Relaxed structures: Fddd SrN6(011) on Cmcm SnSe(010)

2 cells of SrN6(011) on 6 of SnSe(010), with [01-1] along [100]; the film is strained by +3.9% and +3.9% in the plane and −2.5% along its normal. The learned potential PET-MAD placed the film on the substrate, for up to three pairs of terminations. DFT then relaxed up to 6 Å on each side of the interface, with the rest of the substrate held and the rest of the film rigid, and the same atoms of each slab alone.

The interface (120 N, 48 Se, 48 Sn and 20 Sr atoms), relaxed in r2SCAN+rVV10:
236
Lattice="0 8.5105 0 -12.6852 0 0 0 0 56" pbc="T T F"
Sn -11.764 4.089 7.016
Sn -7.536 4.089 7.016
Sn -3.308 4.089 7.016
Sn -11.764 8.344 7.016
Sn -7.536 8.344 7.016
Sn -3.308 8.344 7.016
Se -9.493 2.057 7.262
Se -5.265 2.057 7.262
Se -1.036 2.057 7.262
Se -9.493 6.312 7.262
Se -5.265 6.312 7.262
Se -1.036 6.312 7.262
Se -11.612 4.179 9.716
Se -7.384 4.179 9.716
Se -3.156 4.179 9.716
Se -11.612 8.434 9.716
Se -7.384 8.434 9.716
Se -3.156 8.434 9.716
Sn -9.666 1.94 9.964
Sn -5.438 1.94 9.964
Sn -1.209 1.94 9.964
Sn -9.666 6.195 9.964
Sn -5.438 6.195 9.964
Sn -1.209 6.195 9.964
Sn -11.628 2.128 12.953
Sn -7.4 2.128 12.953
Sn -3.171 2.128 12.953
Sn -11.628 6.383 12.953
Sn -7.4 6.383 12.953
Sn -3.171 6.383 12.953
Se -9.514 0 13.199
Se -5.285 0 13.199
Se -1.057 0 13.199
Se -9.514 4.255 13.199
Se -5.285 4.255 13.199
Se -1.057 4.255 13.199
Se -11.628 2.128 15.658
Se -7.4 2.128 15.658
Se -3.171 2.128 15.658
Se -11.628 6.383 15.658
Se -7.4 6.383 15.658
Se -3.171 6.383 15.658
Sn -9.514 0 15.904
Sn -5.285 0 15.904
Sn -1.057 0 15.904
Sn -9.514 4.255 15.904
Sn -5.285 4.255 15.904
Sn -1.057 4.255 15.904
Sn -11.628 0 18.821
Sn -7.4 0 18.821
Sn -3.171 0 18.821
Sn -11.628 4.255 18.821
Sn -7.4 4.255 18.821
Sn -3.171 4.255 18.821
Se -9.514 2.128 19.067
Se -5.285 2.128 19.067
Se -1.057 2.128 19.067
Se -9.514 6.383 19.067
Se -5.285 6.383 19.067
Se -1.057 6.383 19.067
Se -11.628 0 21.527
Se -7.4 0 21.527
Se -3.171 0 21.527
Se -11.628 4.255 21.527
Se -7.4 4.255 21.527
Se -3.171 4.255 21.527
Sn -9.514 2.128 21.773
Sn -5.285 2.128 21.773
Sn -1.057 2.128 21.773
Sn -9.514 6.383 21.773
Sn -5.285 6.383 21.773
Sn -1.057 6.383 21.773
Sn -11.576 2.451 24.649
Sn -11.57 6.706 24.649
Sn -7.336 2.45 24.716
Sn -3.123 6.705 24.711
Sn -3.12 2.438 24.756
Sn -7.336 6.693 24.759
Se -9.458 0.083 25.019
Se -5.228 0.085 24.959
Se -0.999 0.073 25.046
Se -9.461 4.328 25.044
Se -5.23 4.34 24.959
Se -1 4.34 25.024
Se -11.586 2.216 27.325
Se -11.553 6.472 27.324
Se -7.342 2.194 27.419
Se -3.107 6.45 27.412
Se -3.087 2.199 27.468
Se -7.362 6.454 27.473
Sn -9.479 0.327 27.686
Sn -5.227 0.298 27.681
Sn -0.962 0.312 27.724
Sn -9.485 4.566 27.723
Sn -5.216 4.555 27.681
Sn -0.971 4.585 27.691
N -5.072 1.643 30.384
N -5.297 5.903 30.383
N -11.395 1.573 30.482
N -11.656 5.828 30.482
N -12.412 2.071 30.73
N -6.082 2.124 30.703
N -10.637 6.324 30.728
N -4.282 6.378 30.695
N -7.124 2.599 31.012
N -0.782 2.563 30.965
N -9.579 6.814 30.96
N -3.236 6.847 30.998
Sr -2.822 0.956 31.623
Sr -7.541 5.215 31.636
Sr -9.165 0.918 31.654
Sr -1.198 5.174 31.664
N -3.437 3.624 32.134
N -6.93 7.879 32.136
N -9.761 3.61 32.168
N -0.604 7.863 32.169
N -4.382 4.091 32.642
N -5.977 8.334 32.639
N -10.718 4.053 32.674
N -12.326 8.295 32.671
N -5.019 0.292 33.133
N -5.332 4.571 33.14
N -11.355 0.23 33.163
N -11.682 4.509 33.171
N -8.407 1.295 34.142
N -2.075 1.311 34.125
N -8.296 5.557 34.141
N -1.964 5.54 34.156
N -7.502 1.854 34.635
N -1.167 1.855 34.63
N -9.193 6.104 34.66
N -2.858 6.102 34.665
N -6.599 2.395 35.153
N -0.263 2.382 35.159
N -10.085 6.636 35.205
N -3.749 6.647 35.199
Sr -10.651 0.79 35.608
Sr -4.309 0.79 35.608
Sr -12.387 5.043 35.622
Sr -6.044 5.043 35.622
N -6.928 7.458 35.947
N -0.586 7.458 35.947
N -9.765 3.207 35.972
N -3.422 3.207 35.972
N -9.135 3.891 36.634
N -2.793 3.891 36.634
N -7.55 8.194 36.635
N -1.208 8.194 36.635
N -8.459 4.612 37.247
N -2.117 4.612 37.247
N -8.19 0.447 37.263
N -1.847 0.447 37.263
N -11.613 1.209 37.953
N -5.271 1.209 37.953
N -11.353 5.311 38.002
N -5.01 5.311 38.002
N -12.289 1.884 38.612
N -5.947 1.884 38.612
N -10.802 6.169 38.614
N -4.46 6.169 38.614
N -10.114 6.89 39.225
N -3.771 6.89 39.225
N -6.579 2.606 39.309
N -0.237 2.606 39.309
Sr -9.216 0.772 39.616
Sr -2.873 0.772 39.616
Sr -7.48 5.029 39.602
Sr -1.137 5.029 39.602
N -10.1 3.187 39.941
N -3.757 3.187 39.941
N -6.594 7.446 39.966
N -0.251 7.446 39.966
N -10.722 3.922 40.629
N -4.379 3.922 40.629
N -12.307 8.13 40.628
N -5.964 8.13 40.628
N -11.631 0.34 41.241
N -5.288 0.34 41.241
N -11.361 4.686 41.257
N -5.018 4.686 41.257
N -8.442 5.448 41.948
N -2.099 5.448 41.948
N -8.181 1.04 41.996
N -1.839 1.04 41.996
N -7.631 1.898 42.608
N -1.288 1.898 42.608
N -9.118 6.123 42.606
N -2.776 6.123 42.606
N -6.943 2.618 43.219
N -0.6 2.618 43.219
N -9.751 6.845 43.303
N -3.408 6.845 43.303
Sr -10.651 0.757 43.596
Sr -4.309 0.757 43.596
Sr -12.387 5.011 43.61
Sr -6.044 5.011 43.61
N -6.928 7.426 43.935
N -0.586 7.426 43.935
N -9.765 3.175 43.96
N -3.422 3.175 43.96
N -7.678 8.078 44.543
N -1.336 8.078 44.543
N -9 3.817 44.56
N -2.657 3.817 44.56
N -8.46 0.242 45.101
N -2.117 0.242 45.101
N -8.206 4.478 45.115
N -1.863 4.478 45.115
N -11.418 1.139 46.07
N -5.075 1.139 46.07
N -11.614 5.384 46.079
N -5.271 5.384 46.079
N -12.352 1.64 46.579
N -6.009 1.64 46.579
N -10.674 5.888 46.577
N -4.332 5.888 46.577
N -6.936 2.122 47.098
N -0.593 2.122 47.098
N -9.744 6.371 47.087
N -3.401 6.371 47.087
Sr -9.189 0.561 47.573
Sr -2.846 0.561 47.573
Sr -7.491 4.819 47.59
Sr -1.149 4.819 47.59
N -9.597 3.222 48.288
N -3.255 3.222 48.288
N -7.083 7.47 48.285
N -0.74 7.47 48.285
N -10.636 3.698 48.613
N -4.293 3.698 48.613
N -12.383 7.946 48.598
N -6.04 7.946 48.598
N -11.644 4.177 48.928
N -5.302 4.177 48.928
N -11.372 8.428 48.902
N -5.029 8.428 48.902

The strained slab of Fddd SrN6(011) alone (120 N and 20 Sr atoms), relaxed in r2SCAN+rVV10:
140
Lattice="0 8.5105 0 -12.6852 0 0 0 0 32" pbc="T T F"
N -11.392 1.559 6.721
N -5.049 1.558 6.72
N -11.656 5.818 6.719
N -5.314 5.818 6.718
N -12.407 2.035 7.017
N -6.064 2.035 7.017
N -10.639 6.292 7.012
N -4.296 6.291 7.012
N -7.114 2.51 7.317
N -0.772 2.51 7.316
N -9.587 6.763 7.309
N -3.244 6.763 7.309
Sr -9.178 0.886 8.025
Sr -2.836 0.885 8.025
Sr -7.524 5.143 8.033
Sr -1.181 5.143 8.033
N -9.768 3.568 8.528
N -3.426 3.567 8.527
N -6.938 7.819 8.533
N -0.595 7.819 8.532
N -10.715 4.04 9.026
N -4.373 4.04 9.025
N -12.326 8.283 9.025
N -5.984 8.283 9.026
N -11.366 0.247 9.512
N -5.024 0.247 9.512
N -11.668 4.525 9.517
N -5.325 4.526 9.517
N -8.408 1.266 10.508
N -2.065 1.266 10.508
N -8.295 5.509 10.523
N -1.953 5.508 10.522
N -7.501 1.821 11.005
N -1.159 1.821 11.005
N -9.191 6.067 11.033
N -2.848 6.067 11.033
N -6.599 2.357 11.527
N -0.256 2.357 11.527
N -10.082 6.609 11.569
N -3.74 6.61 11.569
Sr -10.646 0.753 11.986
Sr -4.303 0.753 11.986
Sr -12.382 5.007 11.999
Sr -6.039 5.007 11.999
N -9.76 3.171 12.35
N -3.417 3.171 12.35
N -6.923 7.422 12.324
N -0.581 7.422 12.324
N -9.13 3.854 13.011
N -2.788 3.854 13.011
N -7.545 8.157 13.012
N -1.202 8.157 13.012
N -8.184 0.41 13.64
N -1.842 0.41 13.64
N -8.454 4.575 13.625
N -2.111 4.575 13.625
N -11.608 1.172 14.331
N -5.265 1.172 14.331
N -11.347 5.275 14.379
N -5.005 5.275 14.379
N -12.284 1.847 14.99
N -5.941 1.847 14.99
N -10.797 6.133 14.992
N -4.454 6.133 14.992
N -10.109 6.853 15.603
N -3.766 6.853 15.603
N -6.574 2.57 15.686
N -0.231 2.57 15.686
Sr -9.21 0.735 15.993
Sr -2.868 0.735 15.993
Sr -7.475 4.992 15.98
Sr -1.132 4.992 15.98
N -10.095 3.15 16.318
N -3.752 3.15 16.318
N -6.588 7.41 16.344
N -0.246 7.41 16.344
N -10.716 3.886 17.006
N -4.374 3.886 17.006
N -12.302 8.094 17.005
N -5.959 8.094 17.005
N -11.625 0.304 17.619
N -5.283 0.304 17.619
N -11.356 4.649 17.634
N -5.013 4.649 17.634
N -8.437 5.411 18.325
N -2.094 5.411 18.325
N -8.176 1.004 18.373
N -1.833 1.004 18.373
N -7.626 1.861 18.986
N -1.283 1.861 18.986
N -9.113 6.086 18.984
N -2.77 6.086 18.984
N -6.938 2.582 19.597
N -0.595 2.582 19.597
N -9.745 6.809 19.68
N -3.403 6.809 19.68
Sr -10.646 0.721 19.974
Sr -4.303 0.721 19.974
Sr -12.382 4.974 19.987
Sr -6.039 4.974 19.987
N -9.76 3.138 20.338
N -3.417 3.138 20.338
N -6.923 7.389 20.312
N -0.581 7.389 20.312
N -8.995 3.78 20.937
N -2.652 3.78 20.937
N -7.673 8.041 20.92
N -1.331 8.041 20.92
N -8.454 0.205 21.478
N -2.112 0.205 21.478
N -8.2 4.441 21.492
N -1.858 4.441 21.492
N -11.412 1.102 22.447
N -5.07 1.102 22.447
N -11.608 5.347 22.456
N -5.266 5.347 22.456
N -12.347 1.604 22.956
N -6.004 1.604 22.956
N -10.669 5.851 22.954
N -4.326 5.851 22.954
N -6.93 2.085 23.475
N -0.588 2.085 23.475
N -9.739 6.334 23.464
N -3.396 6.334 23.464
Sr -9.183 0.524 23.951
Sr -2.841 0.524 23.951
Sr -7.486 4.782 23.968
Sr -1.143 4.782 23.968
N -9.592 3.185 24.666
N -3.249 3.185 24.666
N -7.077 7.433 24.662
N -0.735 7.433 24.662
N -10.631 3.661 24.991
N -4.288 3.661 24.991
N -12.378 7.91 24.975
N -6.035 7.91 24.975
N -11.639 4.14 25.306
N -5.296 4.14 25.306
N -11.367 8.391 25.279
N -5.024 8.391 25.279
